Relaxed point defects in Cs4VS4 (P42/nmc)

Each is one defect in a periodic cell, named by the atoms that it adds and removes. Nearby atoms may have rearranged, and its site needn't be the most stable one. Unless it was free, the lattice is the bulk crystal's, which may come from another functional.

One V vacancy (Cs32S32V7, net moment 5 μB), relaxed in r2SCAN+rVV10:
71
Lattice="0 0 -14.3832 -9.472 9.472 -7.1916 18.9439 0 14.3832" pbc="T T T"
S -5.794 6.642 -17.959
V -1.732 2.177 -15.657
S -2.402 8.61 -15.43
Cs -4.435 6.057 -14.837
S -2.064 3.473 -13.886
S -6.871 8.482 -13.611
Cs 1.12 3.29 -12.694
Cs -3.621 8.812 -12.102
S 0.696 6.709 -11.624
S 4.029 2.199 -11.28
Cs -2.42 5.145 -11.134
S -5.783 6.484 -10.89
Cs -7.61 9.385 -9.887
Cs 3.092 4.961 -9.777
Cs 1.773 0.118 -9.698
S -0.169 3.178 -9.455
S 6.731 4.61 -8.549
V -1.916 2.35 -8.343
Cs 5.12 8.206 -8.241
Cs 5.026 1.774 -8.078
Cs -4.414 5.785 -7.824
Cs -0.179 6.346 -7.758
S 1.818 9.234 -6.855
S -6.584 8.096 -6.629
Cs 8.599 2.11 -6.472
S -2.068 3.539 -6.476
S 3.111 5.704 -6.511
Cs 1.266 2.7 -5.984
V 2.452 7.575 -5.499
Cs 6.499 5.604 -5.152
V 11.745 6.609 -5.216
S 9.766 7.07 -4.534
S 4.273 8.307 -4.456
Cs -3.518 9.073 -4.373
S 0.668 6.932 -4.33
S 5.353 2.522 -4.144
Cs -2.314 5.201 -3.654
S 8.825 3.235 -3.229
Cs 10.302 0.195 -2.884
Cs 3.147 4.868 -2.909
Cs 12.086 3.652 -2.558
V 6.857 2.625 -2.527
S 0.035 2.923 -2.446
S 15.241 2.205 -2.339
S 7.019 0.619 -1.587
Cs 4.944 8.344 -1.194
S 6.284 4.236 -1.138
Cs 9.137 6.349 -1.11
S 17.721 0.109 -0.735
Cs -0.101 6.212 -0.748
Cs 4.047 1.873 -0.142
S 1.854 9.157 0.432
S 3.175 5.794 0.473
Cs 8.91 2.493 0.775
S 11.611 4.67 0.775
Cs 13.794 2.002 1.217
V 2.446 7.449 1.651
V 11.574 6.641 1.899
Cs 6.177 5.059 2.407
Cs 17.099 0.476 2.698
S 9.542 6.769 2.704
S 4.091 8.114 2.914
Cs 11.646 3.677 4.329
Cs 9.728 0.277 4.581
S 8.141 3.409 4.804
S 15.046 2.508 5.01
Cs 9.494 6.413 6.132
S 17.512 0.23 6.399
S 11.741 4.633 8.239
Cs 13.86 1.887 8.583
Cs 17.163 0.195 9.854
